Relaxed structures from a DFT study of the etch step (*O)SiF3 + Cl2(g) → *OCl + SiClF3(g) (Cl2 breaking the last Si-O back bond; once the site has reacted with 1 HF) on α-quartz SiO2(0001) with 9.7 geminal silanols per nm²

They can include metastable forms, forms that only their symmetry keeps from distorting, and reference structures, such as a clean host or a free molecule. Many lattices were held, and may come from another functional. Learned potentials proposed many of the starting structures, and made any amorphous part.

A slab (1 Cl, 27 H, 82 O and 34 Si atoms), relaxed in r2SCAN+rVV10 with the first 56 atoms held:
144
Lattice="12.8783 0 0 -6.4392 11.153 0 0 0 25" pbc="T T F"
O 4.898 0.035 6
H 0.004 0.703 6.009
O 0.299 1.628 6
H 8.283 2.296 6.009
O 8.578 3.221 6
H 3.683 3.89 6.009
O 3.978 4.815 6
H -0.916 5.483 6.009
O -0.621 6.408 6
H 7.363 7.076 6.009
O 7.658 8.001 6
H 2.764 8.669 6.009
O 3.058 9.595 6
H -1.836 10.263 6.009
H 6.634 0.006 6.192
H 2.035 1.599 6.192
H 10.314 3.192 6.192
H 5.714 4.786 6.192
H 1.115 6.379 6.192
H -3.484 7.972 6.192
H 4.794 9.565 6.192
O 7.541 0.274 6.441
O 2.942 1.867 6.441
O -1.658 3.46 6.441
O 6.621 5.053 6.441
O 2.022 6.647 6.441
O -2.578 8.24 6.441
O 5.701 9.833 6.441
Si 4.106 0.968 7.098
Si -0.493 2.562 7.098
Si 7.786 4.155 7.098
Si 3.187 5.748 7.098
Si -1.413 7.341 7.098
Si 6.866 8.935 7.098
Si 2.267 10.528 7.098
O 9.677 0.513 7.697
O 5.077 2.107 7.697
O 0.478 3.7 7.697
O 8.757 5.293 7.697
O 4.157 6.887 7.697
O -0.442 8.48 7.697
O -5.042 10.073 7.697
O -0.869 1.538 8.291
O 7.41 3.131 8.291
O 2.81 4.724 8.291
O -1.789 6.317 8.291
O 6.49 7.911 8.291
O 1.891 9.504 8.291
O -2.709 11.097 8.291
Si 10.744 0.739 8.89
Si 6.144 2.333 8.89
Si 1.545 3.926 8.89
Si -3.054 5.519 8.89
Si 5.225 7.113 8.89
Si 0.625 8.706 8.89
Si -3.974 10.299 8.89
O 6.665 0.913 9.45
O 2.043 2.532 9.546
O 10.29 4.098 9.487
O 5.69 5.686 9.479
O 1.091 7.294 9.504
O -3.499 8.881 9.478
O 4.796 10.47 9.463
O 10.041 1.567 10.084
O 5.476 3.151 10.113
O 0.841 4.773 10.077
O 9.146 6.367 10.098
O 4.517 7.942 10.08
O -0.057 9.543 10.091
O -4.651 11.143 10.086
Si 1.723 1.465 10.727
Si 9.991 3.061 10.692
Si 5.42 4.658 10.695
Si 0.813 6.253 10.711
Si -3.778 7.865 10.706
Si 4.47 9.442 10.668
Si -0.083 11.045 10.657
O 4.868 0.16 11.235
O 0.247 1.686 11.333
O 8.529 3.282 11.343
O 2.993 9.706 11.27
O 3.959 4.837 11.363
O -0.625 6.476 11.417
O 7.666 8.121 11.401
O 7.425 0.125 11.846
O -1.767 3.279 11.832
O 6.551 4.915 11.819
O 1.963 6.467 11.831
O -2.618 8.125 11.808
O 5.553 9.651 11.834
O 2.825 1.629 11.924
Si 4.185 0.957 12.445
Si 2.338 10.616 12.435
Si -0.46 2.594 12.47
Si 7.847 4.217 12.476
Si 3.262 5.773 12.486
Si -1.349 7.425 12.513
Si 6.897 9.054 12.497
O 9.814 0.584 12.938
O 0.6 3.721 12.934
O 8.928 5.288 12.999
O 4.331 6.855 12.997
O -0.279 8.515 13.049
O -5.092 10.315 12.953
O 5.155 2.017 13.143
H -4.164 10.172 13.185
O -2.509 10.852 13.544
O 1.968 9.72 13.729
O -0.858 1.742 13.783
O 7.368 3.351 13.753
O 2.802 4.905 13.779
O -1.852 6.634 13.824
O 6.486 8.156 13.775
Si 1.481 4.096 14.235
Si 10.732 0.871 14.259
Si 6.171 2.448 14.339
Si -3.036 5.629 14.306
Si 5.263 7.237 14.276
Si 0.747 8.819 14.266
O -2.154 4.385 14.874
O 1.457 7.534 14.933
O 2.102 2.807 15.01
O 6.029 5.985 14.961
O 4.895 10.737 14.981
O 6.973 1.24 15.052
H 10.318 3.525 15.126
H 1.013 6.67 15.104
H 4.499 9.859 15.133
Cl 3.624 0.106 15.153
H 6.628 0.345 15.246
O 9.858 1.852 15.243
H 1.518 2.069 15.214
H -0.398 4.846 15.177
O 0.566 5.042 15.201
H 5.612 5.136 15.203
H 8.905 1.661 15.293
H 7.956 6.277 15.322
H 3.363 7.849 15.278
O 4.311 8.078 15.305
H 4.328 3.181 15.366
O 5.28 3.366 15.361
O 8.921 6.306 15.441
O -0.015 9.76 15.378
H -0.881 9.48 15.692

A slab (1 Cl, 27 H, 82 O and 34 Si atoms), relaxed in r2SCAN+rVV10 with the first 56 atoms held:
144
Lattice="12.8783 0 0 -6.4392 11.153 0 0 0 25" pbc="T T F"
O 4.898 0.035 6
H 0.004 0.703 6.009
O 0.299 1.628 6
H 8.283 2.296 6.009
O 8.578 3.221 6
H 3.683 3.89 6.009
O 3.978 4.815 6
H -0.916 5.483 6.009
O -0.621 6.408 6
H 7.363 7.076 6.009
O 7.658 8.001 6
H 2.764 8.669 6.009
O 3.058 9.595 6
H -1.836 10.263 6.009
H 6.634 0.006 6.192
H 2.035 1.599 6.192
H 10.314 3.192 6.192
H 5.714 4.786 6.192
H 1.115 6.379 6.192
H -3.484 7.972 6.192
H 4.794 9.565 6.192
O 7.541 0.274 6.441
O 2.942 1.867 6.441
O -1.658 3.46 6.441
O 6.621 5.053 6.441
O 2.022 6.647 6.441
O -2.578 8.24 6.441
O 5.701 9.833 6.441
Si 4.106 0.968 7.098
Si -0.493 2.562 7.098
Si 7.786 4.155 7.098
Si 3.187 5.748 7.098
Si -1.413 7.341 7.098
Si 6.866 8.935 7.098
Si 2.267 10.528 7.098
O 9.677 0.513 7.697
O 5.077 2.107 7.697
O 0.478 3.7 7.697
O 8.757 5.293 7.697
O 4.157 6.887 7.697
O -0.442 8.48 7.697
O -5.042 10.073 7.697
O -0.869 1.538 8.291
O 7.41 3.131 8.291
O 2.81 4.724 8.291
O -1.789 6.317 8.291
O 6.49 7.911 8.291
O 1.891 9.504 8.291
O -2.709 11.097 8.291
Si 10.744 0.739 8.89
Si 6.144 2.333 8.89
Si 1.545 3.926 8.89
Si -3.054 5.519 8.89
Si 5.225 7.113 8.89
Si 0.625 8.706 8.89
Si -3.974 10.299 8.89
O 6.683 0.917 9.444
O 2.055 2.533 9.547
O 10.3 4.105 9.491
O 5.699 5.691 9.484
O 1.074 7.289 9.507
O -3.485 8.884 9.471
O 4.79 10.47 9.473
O 10.051 1.571 10.087
O 5.474 3.15 10.111
O 0.84 4.764 10.079
O 9.134 6.379 10.093
O 4.491 7.934 10.066
O -0.057 9.549 10.089
O -4.654 11.141 10.088
Si -0.086 11.054 10.65
Si 1.73 1.465 10.727
Si 10.004 3.064 10.693
Si 5.415 4.656 10.691
Si 0.802 6.244 10.71
Si -3.762 7.881 10.709
Si 4.441 9.429 10.661
O 4.871 0.202 11.21
O 0.251 1.704 11.32
O 8.533 3.279 11.326
O 3.95 4.842 11.345
O 2.959 9.7 11.252
O -0.634 6.433 11.425
O 7.705 8.207 11.424
O -1.76 3.288 11.84
O 6.539 4.901 11.827
O 1.951 6.469 11.826
O -2.59 8.106 11.796
O 5.503 9.596 11.849
O 7.405 0.124 11.859
O 2.809 1.611 11.946
Si 2.319 10.603 12.43
Si 4.168 0.925 12.457
Si -0.447 2.601 12.473
Si 7.835 4.189 12.467
Si 3.251 5.774 12.469
Si -1.351 7.386 12.521
Si 6.871 9.062 12.524
O 9.8 0.568 12.93
O 0.613 3.706 12.975
O 8.904 5.257 13.016
O 4.314 6.872 12.967
O -5.142 10.327 13.032
O -0.266 8.457 13.06
O 5.096 2.03 13.181
O -2.406 10.79 13.508
O -0.851 1.697 13.746
O 7.358 3.283 13.719
O 1.963 9.705 13.728
O 2.817 4.91 13.77
O -1.875 6.598 13.827
O 6.484 8.12 13.784
H -5.554 10.82 13.754
Si 10.755 0.822 14.228
Si 6.187 2.366 14.329
Si 1.512 4.085 14.267
Si -3.038 5.573 14.311
Si 5.237 7.219 14.257
Si 0.747 8.795 14.27
O -2.14 4.327 14.852
O 5.966 5.931 14.928
O 4.985 10.661 14.856
O 6.986 1.156 15.035
O 1.479 7.539 14.969
O 2.034 2.79 15.082
H 10.34 3.479 15.138
H 5.501 5.107 15.143
H 1.044 6.666 15.131
H 4.552 9.819 15.096
Cl -2.957 11.115 15.063
H 6.653 0.242 15.197
H 2.99 2.73 15.199
H -0.365 4.847 15.194
O 0.593 5.057 15.209
H 8.931 1.556 15.282
O 9.888 1.735 15.278
H 7.966 6.246 15.315
H 3.348 7.842 15.276
O 4.301 8.055 15.305
O 5.31 3.216 15.445
O -0.047 9.735 15.365
O 8.919 6.191 15.483
H -0.987 9.57 15.501
H 5.596 3.1 16.357

A slab (1 Cl, 27 H, 82 O and 34 Si atoms), relaxed in r2SCAN+rVV10 with the first 56 atoms held:
144
Lattice="12.8783 0 0 -6.4392 11.153 0 0 0 25" pbc="T T F"
O 4.898 0.035 6
H 0.004 0.703 6.009
O 0.299 1.628 6
H 8.283 2.296 6.009
O 8.578 3.221 6
H 3.683 3.89 6.009
O 3.978 4.815 6
H -0.916 5.483 6.009
O -0.621 6.408 6
H 7.363 7.076 6.009
O 7.658 8.001 6
H 2.764 8.669 6.009
O 3.058 9.595 6
H -1.836 10.263 6.009
H 6.634 0.006 6.192
H 2.035 1.599 6.192
H 10.314 3.192 6.192
H 5.714 4.786 6.192
H 1.115 6.379 6.192
H -3.484 7.972 6.192
H 4.794 9.565 6.192
O 7.541 0.274 6.441
O 2.942 1.867 6.441
O -1.658 3.46 6.441
O 6.621 5.053 6.441
O 2.022 6.647 6.441
O -2.578 8.24 6.441
O 5.701 9.833 6.441
Si 4.106 0.968 7.098
Si -0.493 2.562 7.098
Si 7.786 4.155 7.098
Si 3.187 5.748 7.098
Si -1.413 7.341 7.098
Si 6.866 8.935 7.098
Si 2.267 10.528 7.098
O 9.677 0.513 7.697
O 5.077 2.107 7.697
O 0.478 3.7 7.697
O 8.757 5.293 7.697
O 4.157 6.887 7.697
O -0.442 8.48 7.697
O -5.042 10.073 7.697
O -0.869 1.538 8.291
O 7.41 3.131 8.291
O 2.81 4.724 8.291
O -1.789 6.317 8.291
O 6.49 7.911 8.291
O 1.891 9.504 8.291
O -2.709 11.097 8.291
Si 10.744 0.739 8.89
Si 6.144 2.333 8.89
Si 1.545 3.926 8.89
Si -3.054 5.519 8.89
Si 5.225 7.113 8.89
Si 0.625 8.706 8.89
Si -3.974 10.299 8.89
O 6.678 0.916 9.444
O 2.048 2.531 9.546
O 10.293 4.104 9.497
O 5.695 5.689 9.481
O 1.082 7.29 9.505
O -3.48 8.885 9.468
O 4.788 10.469 9.473
O 10.048 1.572 10.086
O 5.478 3.151 10.112
O 0.847 4.767 10.082
O 9.137 6.382 10.092
O 4.492 7.933 10.067
O -0.053 9.546 10.091
O -4.659 11.138 10.087
Si 1.729 1.461 10.727
Si 9.994 3.063 10.697
Si 5.423 4.658 10.693
Si 0.819 6.249 10.713
Si -3.751 7.883 10.707
Si 4.44 9.429 10.661
Si -0.088 11.051 10.65
O 4.861 0.178 11.201
O 0.248 1.697 11.325
O 8.531 3.277 11.345
O 2.961 9.698 11.258
O 3.962 4.837 11.359
O -0.612 6.443 11.437
O 7.715 8.213 11.42
O -1.766 3.283 11.842
O 6.553 4.919 11.817
O 1.975 6.474 11.824
O -2.577 8.11 11.791
O 5.507 9.596 11.844
O 7.409 0.127 11.853
O 2.81 1.608 11.941
Si 4.173 0.92 12.446
Si 2.322 10.61 12.431
Si -0.45 2.602 12.466
Si 7.841 4.21 12.477
Si 3.268 5.776 12.479
Si -1.335 7.404 12.523
Si 6.877 9.065 12.516
O 9.819 0.569 12.921
O 0.613 3.711 12.959
O 8.923 5.279 13.003
O 4.338 6.854 12.997
O -5.149 10.341 13.027
O 5.129 2.015 13.131
O -0.256 8.483 13.06
O -2.42 10.795 13.507
O 7.355 3.338 13.746
O 1.969 9.726 13.738
O -0.841 1.717 13.766
O 2.808 4.913 13.775
O -1.856 6.618 13.832
O 6.496 8.137 13.783
H -5.583 10.804 13.755
Si 10.749 0.84 14.231
Si 6.152 2.432 14.321
Si 1.494 4.11 14.253
Si -3.035 5.605 14.307
Si 5.268 7.222 14.28
Si 0.751 8.819 14.279
O -2.143 4.353 14.851
O 4.989 10.696 14.886
O 6.959 1.224 15.03
O 6.02 5.967 14.97
O 1.483 7.55 14.96
O 2.146 2.85 15.058
H 10.327 3.507 15.131
H 1.034 6.693 15.142
H 4.571 9.839 15.104
Cl -2.92 11.132 15.074
H 6.612 0.328 15.225
H -0.398 4.853 15.166
O 0.565 5.044 15.217
H 5.606 5.111 15.197
H 8.915 1.601 15.275
O 9.876 1.767 15.261
H 7.962 6.242 15.332
H 3.374 7.862 15.284
O 4.326 8.079 15.307
H 4.318 3.171 15.358
O 5.271 3.35 15.354
O -0.035 9.75 15.381
H 1.555 2.235 15.503
O 8.924 6.242 15.466
H -0.957 9.545 15.571
